Relaxed surfaces of Ca3Zn2S5 (Pmn21)

Miller indices refer to the conventional cell with roughly a = 4.0 Å, b = 39.9 Å, c = 5.6 Å. A slab's termination, or an adsorbate's site, needn't be the most stable one. Unless it was free, the lattice is the bulk crystal's, which may come from another functional.

A (010) slab (12 Ca, 20 S and 8 Zn atoms), relaxed in r2SCAN with the first 28 atoms held:
40
Lattice="3.9173 0 0 0 5.6257 0 0 0 52.794" pbc="T T F"
S 1.959 3.458 13.083
Zn 0 4.813 13.077
S 0 0.668 14.923
Zn 1.959 2.031 14.966
Zn 0 4.898 16.741
S 1.959 3.422 16.814
S 0 0.015 18.926
Ca 0 2.763 18.917
S 1.959 2.779 20.922
Ca 1.959 5.587 20.902
Ca 0 2.779 22.968
S 0 5.592 22.957
S 1.959 2.779 25.002
Ca 1.959 5.592 24.997
Ca 0 2.779 27.044
S 0 5.592 27.041
S 1.959 2.779 29.084
Ca 1.959 5.592 29.082
Ca 0 2.779 31.126
S 0 5.592 31.124
S 1.959 2.779 33.167
Ca 1.959 5.592 33.164
Ca 0 2.779 35.211
S 0 5.592 35.205
Ca 1.959 5.592 37.24
S 1.959 2.779 37.251
Ca 0 2.774 39.306
S 0 5.592 39.285
S 0 0.594 7.439
Zn 1.959 1.631 7.962
Zn 0 4.815 9.288
S 1.959 3.457 9.363
S 0 0.628 11.214
Zn 1.959 2.001 11.248
S 1.959 2.824 41.295
Ca 1.959 5.581 41.278
S 0 0.598 43.374
Zn 1.959 2.057 43.503
Zn 0 4.426 44.74
S 1.959 3.41 45.32

A (010) slab (12 Ca, 20 S and 8 Zn atoms), relaxed in r2SCAN:
40
Lattice="3.9173 0 0 0 5.6257 0 0 0 52.7747" pbc="T T F"
S 0 0.622 7.445
Zn 1.959 1.657 7.971
Zn 0 4.829 9.281
S 1.959 3.483 9.367
S 0 0.676 11.196
Zn 1.959 2.048 11.276
Zn 0 4.924 13.022
S 1.959 3.444 13.108
S 0 0.037 15.21
Ca 0 2.786 15.204
S 1.959 2.802 17.208
Ca 1.959 5.61 17.186
S 0 5.615 19.241
Ca 0 2.801 19.253
S 1.959 2.802 21.287
Ca 1.959 5.614 21.281
Ca 0 2.802 23.328
S 0 5.614 23.325
S 1.959 2.802 25.368
Ca 1.959 5.614 25.366
Ca 0 2.802 27.409
S 0 5.614 27.407
Ca 1.959 5.614 29.447
S 1.959 2.802 29.45
Ca 0 2.802 31.494
S 0 5.615 31.488
S 1.959 2.802 33.533
Ca 1.959 5.614 33.522
Ca 0 2.797 35.589
S 0 5.614 35.567
S 1.959 2.85 37.565
Ca 1.959 5.599 37.571
S 0 0.631 39.667
Zn 1.959 2.111 39.753
Zn 0 4.861 41.499
S 1.959 3.489 41.579
S 0 0.67 43.407
Zn 1.959 2.016 43.493
Zn 0 4.47 44.804
S 1.959 3.435 45.33
